Relaxed structures from a DFT study of SiH(NMe2)3 adsorbed on Si(100)-(2×1), with one H on each dimer atom

They can include metastable forms and reference structures, such as a clean host or a free molecule. Learned potentials proposed many of the starting structures, and made any amorphous part.

A slab (C6H43N3Si57), relaxed in r2SCAN+rVV10 with the first 32 atoms held:
109
Lattice="10.8715 0 0 0 10.8715 0 0 0 31" pbc="T T F"
H 0.806 0.806 5.006
H 6.239 0.804 5
H 1.912 1.912 5.006
H 7.35 1.914 5
H 3.524 3.524 5.006
H 8.957 3.522 5
H 4.63 4.63 5.006
H 10.068 4.632 5
H 0.804 6.239 5
H 6.242 6.242 5.006
H 7.348 7.348 5.006
H 1.914 7.35 5
H 3.522 8.957 5
H 8.959 8.959 5.006
H 4.632 10.068 5
H 10.066 10.066 5.006
Si 0 0 5.928
Si 5.436 0 5.928
Si 2.718 2.718 5.928
Si 8.154 2.718 5.928
Si 0 5.436 5.928
Si 5.436 5.436 5.928
Si 2.718 8.154 5.928
Si 8.154 8.154 5.928
Si 4.077 1.359 7.287
Si 9.513 1.359 7.287
Si 1.359 4.077 7.287
Si 6.795 4.077 7.287
Si 4.077 6.795 7.287
Si 9.513 6.795 7.287
Si 1.359 9.513 7.287
Si 6.795 9.513 7.287
Si 8.131 0.023 8.643
Si 5.459 2.694 8.645
Si 10.851 2.739 8.642
Si 8.176 5.414 8.643
Si 2.696 5.459 8.643
Si 0.024 8.13 8.645
Si 5.409 8.181 8.642
Si 2.742 10.847 8.644
Si 1.361 1.357 9.919
Si 4.076 4.077 9.918
Si 6.791 6.799 9.912
Si 9.513 9.513 9.918
Si 6.793 1.354 10.085
Si 9.515 4.075 10.078
Si 1.365 6.797 10.085
Si 4.077 9.513 10.089
Si 2.721 2.715 11.235
Si 5.433 5.443 11.229
Si 8.147 8.157 11.229
Si 0.003 10.869 11.235
Si 8.157 2.714 11.476
Si 0.005 5.433 11.476
Si 2.72 8.156 11.495
Si 5.434 10.87 11.495
Si 9.591 1.283 12.722
Si 3.999 1.436 12.737
Si 1.435 3.999 12.722
Si 6.723 4.153 12.703
Si 4.156 6.72 12.737
Si 9.437 6.867 12.704
Si 6.87 9.434 12.737
Si 1.283 9.59 12.737
Si 0.502 2.216 13.946
Si 4.939 3.238 13.931
Si 3.227 4.922 13.94
Si 7.663 5.927 13.928
Si 5.965 7.625 13.947
Si 10.352 8.651 13.931
Si 8.668 10.363 13.94
Si 2.204 0.514 13.957
H 0.121 2.597 15.339
H 5.343 2.912 15.327
H 2.856 5.264 15.344
H 8.043 5.546 15.322
H 10.678 8.248 15.327
H 8.326 10.734 15.344
H 2.574 0.143 15.356
H 5.007 0.383 15.412
H 5.624 7.966 15.359
H 2.333 8.58 15.417
H 3.625 7.681 16.225
H 5.91 9.967 16.223
C 5.521 0.105 16.347
C 2.614 8.067 16.351
H 6.373 0.789 16.459
H 1.932 7.214 16.465
H 3.542 1.889 16.904
H 0.828 10.044 16.91
N 4.652 0.178 17.497
N 2.542 8.937 17.501
C 4.149 1.514 17.742
H 5.335 6.438 17.737
H 7.156 8.261 17.736
C 1.206 9.437 17.748
H 4.978 2.221 17.883
H 0.501 8.607 17.89
Si 3.919 9.674 18.226
N 5.131 8.463 18.299
H 3.769 6.873 18.449
H 6.719 9.828 18.444
C 4.841 7.057 18.5
C 6.537 8.756 18.498
H 3.533 1.529 18.641
H 1.191 10.054 18.647
H 5.199 6.715 19.48
H 6.88 8.401 19.479
H 3.378 10.215 19.503

A slab (C6H43N3Si57), relaxed in r2SCAN+rVV10 with the first 32 atoms held:
109
Lattice="10.8715 0 0 0 10.8715 0 0 0 31" pbc="T T F"
H 0.806 0.806 5.006
H 6.239 0.804 5
H 1.912 1.912 5.006
H 7.35 1.914 5
H 3.524 3.524 5.006
H 8.957 3.522 5
H 4.63 4.63 5.006
H 10.068 4.632 5
H 0.804 6.239 5
H 6.242 6.242 5.006
H 7.348 7.348 5.006
H 1.914 7.35 5
H 3.522 8.957 5
H 8.959 8.959 5.006
H 4.632 10.068 5
H 10.066 10.066 5.006
Si 0 0 5.928
Si 5.436 0 5.928
Si 2.718 2.718 5.928
Si 8.154 2.718 5.928
Si 0 5.436 5.928
Si 5.436 5.436 5.928
Si 2.718 8.154 5.928
Si 8.154 8.154 5.928
Si 4.077 1.359 7.287
Si 9.513 1.359 7.287
Si 1.359 4.077 7.287
Si 6.795 4.077 7.287
Si 4.077 6.795 7.287
Si 9.513 6.795 7.287
Si 1.359 9.513 7.287
Si 6.795 9.513 7.287
Si 8.13 0.022 8.643
Si 5.457 2.695 8.643
Si 10.849 2.743 8.644
Si 8.179 5.414 8.643
Si 2.694 5.459 8.644
Si 0.024 8.127 8.643
Si 5.414 8.177 8.644
Si 2.741 10.85 8.643
Si 1.361 1.362 9.918
Si 4.074 4.076 9.918
Si 6.799 6.796 9.917
Si 9.511 9.507 9.914
Si 6.793 1.359 10.082
Si 9.516 4.082 10.086
Si 1.356 6.791 10.087
Si 4.075 9.513 10.083
Si 2.714 2.722 11.241
Si 5.438 5.436 11.226
Si 8.157 8.152 11.241
Si 0 10.867 11.221
Si 5.434 0.002 11.484
Si 8.153 2.721 11.477
Si 0.001 5.436 11.5
Si 2.716 8.152 11.481
Si 9.59 1.282 12.703
Si 4 1.436 12.727
Si 1.435 3.999 12.747
Si 6.718 4.153 12.719
Si 4.153 6.716 12.715
Si 9.438 6.875 12.746
Si 6.868 9.438 12.725
Si 1.282 9.59 12.718
Si 2.211 0.502 13.941
Si 0.499 2.193 13.939
Si 4.934 3.224 13.944
Si 3.238 4.931 13.946
Si 7.635 5.944 13.945
Si 5.934 7.648 13.94
Si 10.361 8.682 13.948
Si 8.656 10.379 13.934
H 2.594 0.106 15.329
H 0.08 2.531 15.327
H 5.327 2.844 15.334
H 2.892 5.329 15.339
H 7.982 5.559 15.346
H 5.552 8.021 15.335
H 8.283 10.767 15.329
H 0.337 5.807 15.366
H 10.741 8.345 15.351
H 10.284 4.495 16.121
C 10.827 5.417 16.326
H 2.416 2.983 16.5
H 10.112 6.157 16.708
H 2.106 6.939 16.779
H 10.511 0.776 17.121
N 1.02 5.188 17.276
H 1.386 0.909 17.378
Si 1.649 3.622 17.612
H 4.456 3.59 17.626
H 9.072 2.76 17.747
C 1.696 6.412 17.653
C 0.412 1.179 17.791
N 0.297 2.616 17.917
H 1.001 7.101 18.152
H 2.517 6.198 18.337
C 9.887 3.044 18.429
H 9.87 4.126 18.553
C 4.212 3.841 18.66
H 0.306 0.677 18.762
N 2.791 3.702 18.886
H 4.569 4.865 18.852
H 4.781 3.169 19.316
H 9.671 2.584 19.404
C 2.383 3.984 20.244
H 1.31 3.815 20.357
H 2.595 5.023 20.54
H 2.904 3.328 20.952

A slab (C6H43N3Si57), relaxed in r2SCAN+rVV10 with the first 32 atoms held:
109
Lattice="10.8715 0 0 0 10.8715 0 0 0 31" pbc="T T F"
H 0.806 0.806 5.006
H 6.239 0.804 5
H 1.912 1.912 5.006
H 7.35 1.914 5
H 3.524 3.524 5.006
H 8.957 3.522 5
H 4.63 4.63 5.006
H 10.068 4.632 5
H 0.804 6.239 5
H 6.242 6.242 5.006
H 7.348 7.348 5.006
H 1.914 7.35 5
H 3.522 8.957 5
H 8.959 8.959 5.006
H 4.632 10.068 5
H 10.066 10.066 5.006
Si 0 0 5.928
Si 5.436 0 5.928
Si 2.718 2.718 5.928
Si 8.154 2.718 5.928
Si 0 5.436 5.928
Si 5.436 5.436 5.928
Si 2.718 8.154 5.928
Si 8.154 8.154 5.928
Si 4.077 1.359 7.287
Si 9.513 1.359 7.287
Si 1.359 4.077 7.287
Si 6.795 4.077 7.287
Si 4.077 6.795 7.287
Si 9.513 6.795 7.287
Si 1.359 9.513 7.287
Si 6.795 9.513 7.287
Si 8.131 0.024 8.643
Si 5.457 2.698 8.644
Si 10.848 2.742 8.645
Si 8.176 5.413 8.643
Si 2.694 5.46 8.644
Si 0.027 8.128 8.641
Si 5.412 8.178 8.645
Si 2.741 10.849 8.643
Si 1.36 1.359 9.918
Si 4.075 4.08 9.92
Si 6.795 6.795 9.918
Si 9.517 9.509 9.911
Si 6.793 1.362 10.081
Si 9.51 4.079 10.086
Si 1.36 6.794 10.087
Si 4.075 9.515 10.086
Si 2.714 2.721 11.236
Si 5.433 5.44 11.237
Si 8.161 8.152 11.227
Si 0.002 10.865 11.228
Si 5.434 0.007 11.484
Si 8.147 2.72 11.484
Si 10.87 5.436 11.488
Si 2.718 8.156 11.489
Si 9.585 1.277 12.709
Si 4 1.444 12.73
Si 1.429 4.001 12.732
Si 6.711 4.155 12.73
Si 4.154 6.725 12.733
Si 9.438 6.872 12.73
Si 6.878 9.441 12.708
Si 1.282 9.588 12.731
Si 2.209 0.511 13.942
Si 0.496 2.199 13.933
Si 7.644 5.945 13.942
Si 5.956 7.658 13.933
Si 10.361 8.664 13.948
Si 8.659 10.367 13.937
Si 4.917 3.238 13.957
Si 3.21 4.943 13.951
H 2.584 0.155 15.342
H 0.088 2.531 15.326
H 2.805 5.345 15.33
H 8.001 5.57 15.342
H 5.627 8.069 15.326
H 10.73 8.294 15.346
H 8.276 10.749 15.329
H 5.296 2.858 15.352
H 3.063 7.99 15.549
H 0.161 5.091 15.572
C 10.682 5.233 16.608
H 4.572 6.167 16.65
C 2.924 8.34 16.587
H 1.956 8.838 16.643
H 1.982 3.586 16.675
H 10.184 6.202 16.662
H 9.933 4.453 16.803
H 3.704 9.089 16.78
N 2.993 7.265 17.549
C 1.527 3.871 17.635
N 0.884 5.166 17.572
C 4.288 6.623 17.61
H 0.804 3.086 17.895
H 5.074 7.345 17.87
H 0.542 7.625 18.06
Si 1.584 6.58 18.256
H 2.312 3.875 18.393
H 4.285 5.837 18.368
N 2.02 6.161 19.861
H 3.478 7.657 20.025
H 0.523 4.707 20.061
C 1.24 5.25 20.676
C 2.942 6.949 20.655
H 1.889 4.521 21.178
H 3.677 6.305 21.156
H 2.417 7.515 21.437
H 0.684 5.786 21.458

A slab (C6H43N3Si57), relaxed in r2SCAN+rVV10 with the first 32 atoms held:
109
Lattice="10.8715 0 0 0 10.8715 0 0 0 31" pbc="T T F"
H 0.806 0.806 5.006
H 6.239 0.804 5
H 1.912 1.912 5.006
H 7.35 1.914 5
H 3.524 3.524 5.006
H 8.957 3.522 5
H 4.63 4.63 5.006
H 10.068 4.632 5
H 0.804 6.239 5
H 6.242 6.242 5.006
H 7.348 7.348 5.006
H 1.914 7.35 5
H 3.522 8.957 5
H 8.959 8.959 5.006
H 4.632 10.068 5
H 10.066 10.066 5.006
Si 0 0 5.928
Si 5.436 0 5.928
Si 2.718 2.718 5.928
Si 8.154 2.718 5.928
Si 0 5.436 5.928
Si 5.436 5.436 5.928
Si 2.718 8.154 5.928
Si 8.154 8.154 5.928
Si 4.077 1.359 7.287
Si 9.513 1.359 7.287
Si 1.359 4.077 7.287
Si 6.795 4.077 7.287
Si 4.077 6.795 7.287
Si 9.513 6.795 7.287
Si 1.359 9.513 7.287
Si 6.795 9.513 7.287
Si 8.131 0.023 8.643
Si 5.459 2.695 8.644
Si 10.85 2.74 8.644
Si 8.176 5.414 8.644
Si 2.695 5.46 8.644
Si 0.025 8.13 8.644
Si 5.41 8.178 8.644
Si 2.742 10.847 8.644
Si 1.361 1.357 9.918
Si 4.077 4.079 9.918
Si 6.792 6.797 9.917
Si 9.514 9.513 9.916
Si 6.793 1.357 10.082
Si 9.514 4.079 10.081
Si 1.363 6.797 10.086
Si 4.074 9.51 10.088
Si 2.721 2.717 11.232
Si 5.432 5.44 11.235
Si 8.151 8.157 11.229
Si 0.002 10.868 11.234
Si 8.154 2.718 11.477
Si 0.003 5.437 11.482
Si 2.717 8.153 11.497
Si 5.434 10.87 11.485
Si 9.59 1.286 12.716
Si 4.001 1.433 12.725
Si 1.438 4 12.722
Si 6.721 4.152 12.716
Si 4.156 6.719 12.741
Si 9.435 6.872 12.716
Si 6.869 9.437 12.725
Si 1.278 9.588 12.739
Si 2.208 0.515 13.943
Si 0.504 2.214 13.94
Si 4.938 3.22 13.937
Si 3.23 4.917 13.945
Si 7.653 5.937 13.935
Si 5.958 7.642 13.946
Si 10.344 8.664 13.944
Si 8.654 10.376 13.936
H 2.595 0.153 15.335
H 0.124 2.591 15.335
H 5.334 2.851 15.328
H 2.846 5.264 15.346
H 8.035 5.558 15.33
H 5.613 8.015 15.348
H 10.681 8.272 15.344
H 8.287 10.774 15.327
H 2.33 8.287 15.431
H 4.962 10.559 16.194
H 3.671 7.493 16.273
C 2.725 8.013 16.424
H 1.058 10.099 16.816
H 2.015 7.302 16.868
H 4.116 1.813 17.074
H 7.419 8.098 17.116
H 7.154 9.847 17.173
N 2.907 9.163 17.282
Si 4.438 9.931 17.444
C 6.97 8.912 17.704
C 1.657 9.775 17.68
N 5.55 8.706 17.887
H 5.561 6.6 17.965
C 3.995 1.703 18.153
H 1.044 9.067 18.253
H 1.845 10.648 18.305
H 2.955 1.963 18.403
N 4.34 0.359 18.558
H 4.644 2.44 18.642
C 5.231 7.467 18.557
H 4.156 7.387 18.714
H 7.5 8.959 18.665
H 5.728 7.401 19.535
C 4.219 0.127 19.98
H 4.535 9.982 20.223
H 3.187 0.258 20.341
H 4.854 0.822 20.543

The free adsorbate (C6H19N3Si), relaxed in r2SCAN+rVV10:
29
C6H19N3Si
Si -0.205 0.206 0.629
H -0.757 0.759 1.895
C -2.918 -0.167 0.175
N -1.555 -0.548 -0.122
C -1.433 -1.276 -1.367
H -3.351 0.47 -0.611
H -2.963 0.381 1.116
H -3.561 -1.052 0.268
H -0.391 -1.54 -1.552
H -1.795 -0.69 -2.224
H -2.016 -2.206 -1.337
C 0.706 -2.402 0.966
N 1.007 -1.004 0.732
C 2.405 -0.701 0.965
H -0.357 -2.591 0.823
H 0.975 -2.706 1.987
H 1.269 -3.045 0.276
H 2.71 -0.968 1.987
H 2.592 0.362 0.821
H 3.048 -1.263 0.275
C 1.273 1.432 -1.37
N 0.546 1.556 -0.125
C 0.162 2.919 0.168
H 1.539 0.39 -1.553
H 2.202 2.017 -1.344
H 0.685 1.79 -2.228
H -0.477 3.348 -0.619
H -0.385 2.965 1.11
H 1.046 3.563 0.259
